Relaxed structures: Cmc21 BaMgF4(010) on P41212 SiO2(100)

3 cells of BaMgF4(010) on 2 of SiO2(100), with [10-1] along [001]; the film is strained by −1.2% and −3.2% in the plane and +1.9% along its normal. The learned potential PET-MAD placed the film on the substrate, for up to three pairs of terminations. DFT then relaxed up to 6 Å on each side of the interface, with the rest of the substrate held and the rest of the film rigid, and the same atoms of each slab alone.

The interface (18 Ba, 72 F, 18 Mg, 64 O and 32 Si atoms), relaxed in r2SCAN+rVV10:
204
Lattice="0 6.8552 0 -9.9073 0 0 0 0 56" pbc="T T F"
O -8.771 3.572 7.488
O -3.817 3.572 7.488
O -6.868 5.474 8.047
O -1.915 5.474 8.047
O -9.279 6.293 7.967
O -4.325 6.293 7.967
Si -8.415 4.84 8.25
Si -3.462 4.84 8.25
Si -5.82 6.593 8.293
Si -0.867 6.593 8.293
O -6.242 1.179 8.758
O -1.288 1.179 8.758
O -8.565 4.765 9.908
O -3.611 4.765 9.908
Si -6.471 1.758 10.283
Si -1.517 1.758 10.283
O -8.001 2.177 10.48
O -3.048 2.177 10.48
O -5.515 3.012 10.567
O -0.561 3.012 10.567
Si -8.929 3.47 10.79
Si -3.975 3.47 10.79
O -6.112 0.462 11.192
O -1.158 0.462 11.192
O -8.733 3.877 12.339
O -3.779 3.877 12.339
Si -5.918 0 12.735
Si -0.964 0 12.735
O -9.338 6.405 12.945
O -4.385 6.405 12.945
O -6.862 5.591 13.073
O -1.908 5.591 13.073
Si -8.395 5.141 13.283
Si -3.441 5.141 13.283
O -6.256 1.264 13.678
O -1.303 1.264 13.678
O -8.605 4.691 14.816
O -3.651 4.691 14.816
Si -6.466 1.714 15.212
Si -1.513 1.714 15.212
O -7.999 2.164 15.422
O -3.046 2.164 15.422
O -5.523 2.978 15.55
O -0.569 2.978 15.55
Si -8.943 3.428 15.76
Si -3.989 3.428 15.76
O -6.128 0.45 16.155
O -1.174 0.45 16.155
O -8.733 3.877 17.293
O -3.779 3.877 17.293
Si -5.918 0 17.689
Si -0.964 0 17.689
O -9.338 6.405 17.898
O -4.385 6.405 17.898
O -6.862 5.591 18.027
O -1.908 5.591 18.027
Si -8.395 5.141 18.237
Si -3.441 5.141 18.237
O -6.256 1.264 18.632
O -1.303 1.264 18.632
O -8.605 4.691 19.77
O -3.651 4.691 19.77
Si -6.466 1.714 20.165
Si -1.513 1.714 20.165
O -7.999 2.164 20.375
O -3.046 2.164 20.375
O -5.523 2.978 20.503
O -0.569 2.978 20.503
Si -8.943 3.428 20.713
Si -3.989 3.428 20.713
O -6.093 0.439 21.086
O -1.176 0.411 21.056
O -8.744 3.891 22.251
O -3.807 3.894 22.252
Si -5.939 0.046 22.646
Si -0.988 0.019 22.609
O -9.358 6.433 22.843
O -4.412 6.43 22.943
O -6.875 5.623 22.964
O -1.927 5.606 22.972
Si -8.405 5.176 23.167
Si -3.454 5.155 23.186
O -1.363 1.327 23.464
O -6.326 1.357 23.499
O -8.611 4.747 24.723
O -3.631 4.651 24.734
Si -6.517 1.646 25.104
Si -1.47 1.618 25.071
O -3.075 2.03 25.297
O -8.068 2.182 25.294
O -0.669 3.037 25.303
O -5.552 2.945 25.427
Si -9.044 3.427 25.543
Si -4.007 3.307 25.552
O -6.231 0.373 25.972
O -1.036 0.435 25.988
F -3.726 3.775 27.073
F -8.969 3.929 27.062
Ba -3.95 6.594 27.086
Ba -8.669 6.697 27.322
F -7.658 1.914 28.181
F -5.897 5.439 28.341
F -1.074 5.705 28.335
F -2.708 1.326 28.585
F -0.094 1.329 29.448
Ba -1.725 3.508 29.561
F -3.441 5.652 29.572
Mg -1.716 0.084 29.73
Mg -8.174 2.306 29.927
Mg -5.262 4.664 29.945
F -6.791 3.559 30.361
F -4.045 3.35 30.745
F -7.631 0.887 30.963
F -0.912 5.694 30.97
F -9.348 3.282 31.17
F -2.337 1.108 31.316
F -5.571 5.626 31.529
F -1.815 3.545 32.325
Mg -6.726 0.079 32.414
F -5.093 1.263 32.426
Mg -3.479 2.362 32.384
Mg -0.095 4.699 32.425
F -8.332 5.7 32.469
Ba -0.205 1.343 33.297
Ba -6.799 3.634 33.276
Ba -3.526 5.945 33.32
F -7.593 1.264 33.654
F -4.29 3.549 33.654
F -0.988 5.834 33.654
F -2.741 1.441 34.005
F -9.346 3.726 34.005
F -6.043 6.011 34.005
F -9.348 0.299 35.575
F -6.046 2.584 35.575
F -2.743 4.869 35.575
F -4.29 0.122 35.927
F -0.988 2.407 35.927
F -7.593 4.692 35.927
Ba -6.823 0.217 36.302
Ba -3.521 2.502 36.302
Ba -0.218 4.787 36.302
Mg -0.117 1.227 37.152
Mg -6.721 3.512 37.152
Mg -3.419 5.797 37.152
F -1.763 0.076 37.258
F -8.368 2.361 37.258
F -5.066 4.646 37.258
F -5.713 2.112 38.093
F -2.41 4.397 38.093
F -9.015 6.682 38.093
F -0.761 2.112 38.742
F -7.365 4.397 38.742
F -4.063 6.683 38.742
F -6.716 0.077 39.578
F -3.413 2.362 39.578
F -0.111 4.647 39.578
Mg -5.069 1.228 39.685
Mg -1.766 3.513 39.685
Mg -8.371 5.798 39.685
Ba -1.869 0.216 40.533
Ba -8.474 2.502 40.533
Ba -5.171 4.787 40.533
F -9.244 0.121 40.91
F -5.942 2.406 40.91
F -2.639 4.691 40.91
F -4.392 0.299 41.261
F -1.089 2.584 41.261
F -7.694 4.869 41.261
F -7.697 1.442 42.831
F -4.395 3.727 42.831
F -1.092 6.012 42.831
F -2.639 1.264 43.183
F -9.244 3.549 43.183
F -5.941 5.834 43.183
Ba -5.172 1.359 43.558
Ba -1.87 3.644 43.558
Ba -8.475 5.929 43.558
Mg -1.771 0.088 44.404
Mg -8.376 2.373 44.404
Mg -5.074 4.658 44.404
F -0.119 1.226 44.526
F -6.723 3.511 44.526
F -3.421 5.796 44.526
F -7.388 1.005 45.409
F -4.086 3.29 45.409
F -0.783 5.575 45.409
F -2.455 1.035 45.94
F -9.06 3.32 45.94
F -5.758 5.605 45.94
F -5.086 1.244 46.886
F -1.783 3.529 46.886
F -8.388 5.814 46.886
Mg -6.736 0.103 47.044
Mg -3.433 2.388 47.044
Mg -0.131 4.673 47.044
Ba -0.214 1.353 47.625
Ba -6.819 3.639 47.625
Ba -3.516 5.924 47.625
F -7.643 1.325 48.184
F -4.34 3.61 48.184
F -1.038 5.895 48.184
F -2.678 1.355 48.494
F -9.283 3.64 48.494
F -5.98 5.925 48.494

The strained slab of Cmc21 BaMgF4(010) alone (18 Ba, 72 F and 18 Mg atoms), relaxed in r2SCAN+rVV10:
108
Lattice="0 6.8552 0 -9.9073 0 0 0 0 33.6" pbc="T T F"
F -7.638 1.352 6.729
F -4.336 3.637 6.729
F -1.033 5.922 6.729
F -2.697 1.329 7.023
F -9.302 3.614 7.023
F -6 5.899 7.023
Ba -5.176 1.355 7.596
Ba -1.874 3.64 7.596
Ba -8.479 5.925 7.596
Mg -1.791 0.109 8.165
Mg -8.396 2.394 8.165
Mg -5.094 4.679 8.165
F -0.146 1.256 8.338
F -6.751 3.541 8.338
F -3.448 5.826 8.338
F -7.428 1.058 9.29
F -4.125 3.343 9.29
F -0.823 5.628 9.29
F -2.452 1.023 9.797
F -9.057 3.308 9.797
F -5.755 5.593 9.797
F -5.083 1.236 10.689
F -1.781 3.521 10.689
F -8.386 5.806 10.689
Mg -6.736 0.098 10.817
Mg -3.434 2.383 10.817
Mg -0.131 4.668 10.817
Ba -0.225 1.36 11.627
Ba -6.83 3.645 11.627
Ba -3.528 5.93 11.627
F -7.607 1.273 12.035
F -4.305 3.558 12.035
F -1.002 5.843 12.035
F -2.755 1.451 12.386
F -9.36 3.736 12.386
F -6.058 6.021 12.386
F -9.363 0.309 13.955
F -6.06 2.594 13.955
F -2.758 4.879 13.955
F -4.305 0.131 14.307
F -1.002 2.416 14.307
F -7.607 4.702 14.307
Ba -6.838 0.226 14.682
Ba -3.535 2.511 14.682
Ba -0.233 4.796 14.682
Mg -0.131 1.236 15.532
Mg -6.736 3.521 15.532
Mg -3.434 5.806 15.532
F -1.778 0.086 15.639
F -8.383 2.371 15.639
F -5.08 4.656 15.639
F -5.727 2.122 16.473
F -2.425 4.407 16.473
F -9.03 6.692 16.473
F -0.775 2.122 17.123
F -7.38 4.407 17.123
F -4.078 6.692 17.123
F -6.73 0.086 17.958
F -3.428 2.372 17.958
F -0.126 4.657 17.958
Mg -5.083 1.237 18.065
Mg -1.781 3.522 18.065
Mg -8.386 5.807 18.065
Ba -1.883 0.226 18.913
Ba -8.488 2.511 18.913
Ba -5.186 4.796 18.913
F -9.259 0.131 19.291
F -5.956 2.416 19.291
F -2.654 4.701 19.291
F -4.407 0.308 19.642
F -1.104 2.593 19.642
F -7.709 4.878 19.642
F -7.712 1.451 21.211
F -4.409 3.736 21.211
F -1.107 6.021 21.211
F -2.654 1.274 21.563
F -9.258 3.559 21.563
F -5.956 5.844 21.563
Ba -5.187 1.369 21.938
Ba -1.884 3.654 21.938
Ba -8.489 5.939 21.938
Mg -1.786 0.097 22.785
Mg -8.39 2.382 22.785
Mg -5.088 4.668 22.785
F -0.133 1.236 22.906
F -6.738 3.521 22.906
F -3.436 5.806 22.906
F -7.403 1.015 23.789
F -4.1 3.3 23.789
F -0.798 5.585 23.789
F -2.47 1.044 24.321
F -9.074 3.329 24.321
F -5.772 5.614 24.321
F -5.1 1.254 25.266
F -1.798 3.539 25.266
F -8.403 5.824 25.266
Mg -6.75 0.113 25.424
Mg -3.448 2.398 25.424
Mg -0.145 4.683 25.424
Ba -0.228 1.363 26.006
Ba -6.833 3.648 26.006
Ba -3.531 5.933 26.006
F -7.657 1.335 26.565
F -4.355 3.62 26.565
F -1.052 5.905 26.565
F -2.692 1.364 26.874
F -9.297 3.649 26.874
F -5.995 5.934 26.874
